Relaxed surfaces of YPd2Al3 (P6/mmm)

Miller indices refer to the conventional cell with roughly a = 5.3 Å, c = 4.2 Å. A slab's termination, or an adsorbate's site, needn't be the most stable one. Unless it was free, the lattice is the bulk crystal's, which may come from another functional.

A (10-10) slab (6 Al, 4 Pd and 2 Y atoms), relaxed in RPBE with the first 6 atoms held:
12
Lattice="4.2551 0 0 0 5.4375 0 0 0 23.1483" pbc="T T F"
Pd 0 0 6.719
Al 2.128 1.353 7.134
Al 2.128 4.085 7.134
Pd 0 2.719 7.843
Y 0 0 9.539
Al 2.128 2.719 9.539
Pd 0 2.719 11.057
Al 2.128 1.358 11.918
Al 2.128 4.079 11.918
Pd 0 0 12.632
Y 0 2.719 14.025
Al 2.128 0 14.309

A (10-10) slab with C added as an adsorbate (12 Al, 1 C, 8 Pd and 4 Y atoms), relaxed in RPBE with the first 12 atoms held:
25
Lattice="4.2551 5.4375 0 -4.2551 5.4375 0 0 0 23.1483" pbc="T T F"
Pd 0 0 6.719
Pd 0 5.437 6.719
Al -2.128 4.085 7.134
Al 2.128 4.085 7.134
Al -2.128 6.79 7.134
Al 2.128 6.79 7.134
Pd 0 2.719 7.843
Pd 0 8.156 7.843
Y 0 0 9.539
Al -2.128 2.719 9.539
Al 2.128 2.719 9.539
Y 0 5.437 9.539
Pd 0 2.714 11.095
Pd 0 8.161 11.095
Al -2.185 4.078 11.948
Al 2.185 4.078 11.948
Al -2.185 6.797 11.948
Al 2.185 6.797 11.948
Pd 0 5.437 12.388
Pd 0 0 12.976
Y 0 2.962 14.099
Y 0 7.913 14.099
Al -1.979 5.437 14.402
Al 1.979 5.437 14.402
C 0 5.437 14.693

A (10-10) slab with C added as an adsorbate (12 Al, 1 C, 8 Pd and 4 Y atoms), relaxed in RPBE with the first 12 atoms held:
25
Lattice="4.2551 5.4375 0 -4.2551 5.4375 0 0 0 23.1483" pbc="T T F"
Pd 0 0 6.719
Pd 0 5.437 6.719
Al -2.128 4.085 7.134
Al 2.128 4.085 7.134
Al -2.128 6.79 7.134
Al 2.128 6.79 7.134
Pd 0 2.719 7.843
Pd 0 8.156 7.843
Y 0 0 9.539
Al -2.128 2.719 9.539
Al 2.128 2.719 9.539
Y 0 5.437 9.539
Pd -0.035 2.69 11.062
Pd 0.035 8.128 11.062
Al -2.128 4.134 11.863
Al 2.128 4.126 11.866
Al -2.128 6.858 11.893
Al 2.127 6.875 12.113
Pd -4.217 5.388 12.629
Pd -0.038 5.388 12.629
Y 0.044 2.72 14.107
Y -0.044 8.158 14.107
C 2.127 7.441 14.152
Al -2.127 5.641 14.294
Al 2.126 5.457 14.423
